Relaxed point defects in Sc4TeS5 (C2)

Each is one defect in a periodic cell, named by the atoms that it adds and removes. Nearby atoms may have rearranged, and its site needn't be the most stable one. Unless it was free, the lattice is the bulk crystal's, which may come from another functional.

One Sc vacancy (S30Sc23Te6, net moment 1 μB), relaxed in r2SCAN:
59
Lattice="-11.4184 0 0.2551 -21.0713 9.8827 6.4822 21.0713 9.8827 -6.4822" pbc="T T T"
Te 15.011 9.426 -5.813
Sc 9.774 9.795 -4.485
S 3.979 10.657 -3.446
S 5.867 7.575 -3.181
S 9.447 7.58 -3.245
S 7.775 11.158 -3.175
S 5.907 14.149 -3.181
S 9.451 14.193 -3.218
S 2.011 14.445 -3.081
S 0.276 10.923 -3.04
S 1.973 7.637 -2.889
Sc 5.83 3.249 -2.001
Sc 5.993 9.769 -1.959
Sc 5.745 16.281 -2.022
Sc 0.165 13.066 -1.854
Sc 0.095 6.483 -1.751
Sc 2.059 9.849 -1.633
Sc 2.163 3.367 -1.428
Sc 2.056 16.648 -1.384
Sc -3.564 6.623 -1.309
Sc -3.555 13.258 -1.255
Te -5.864 12.051 -0.09
Te 0.053 2.176 -0.027
S -7.306 2.31 0.012
S -3.933 2.353 0.02
S -1.756 5.539 0.047
S -1.765 12.112 0.049
Te -0.022 15.321 -0.031
Te -5.759 5.492 0.08
S -3.977 8.792 0.113
S -7.44 8.854 0.096
S -7.418 15.559 0.098
S -4.071 15.565 0.066
S -1.778 18.791 0.061
S -9.7 12.084 0.178
S -9.753 18.712 0.164
S -9.742 5.479 0.296
Te -11.417 8.769 0.258
Sc -7.889 6.704 1.471
Sc -7.898 13.255 1.469
Sc -13.477 3.313 1.635
Sc -13.54 16.592 1.587
Sc -13.554 9.951 1.663
Sc -11.535 13.09 2.006
Sc -17.275 3.274 2.092
Sc -11.579 6.534 2.053
Sc -17.299 9.841 2.103
Sc -17.321 16.415 2.214
S -13.392 14.461 3.247
S -11.684 10.884 3.287
S -17.322 14.142 3.258
S -17.312 7.653 3.4
S -13.477 7.867 3.396
S -15.236 10.845 3.368
S -19.116 11.166 3.377
S -20.915 7.582 3.455
S -20.888 14.15 3.465
Sc -20.968 9.798 4.711
Sc -24.712 9.994 5.277
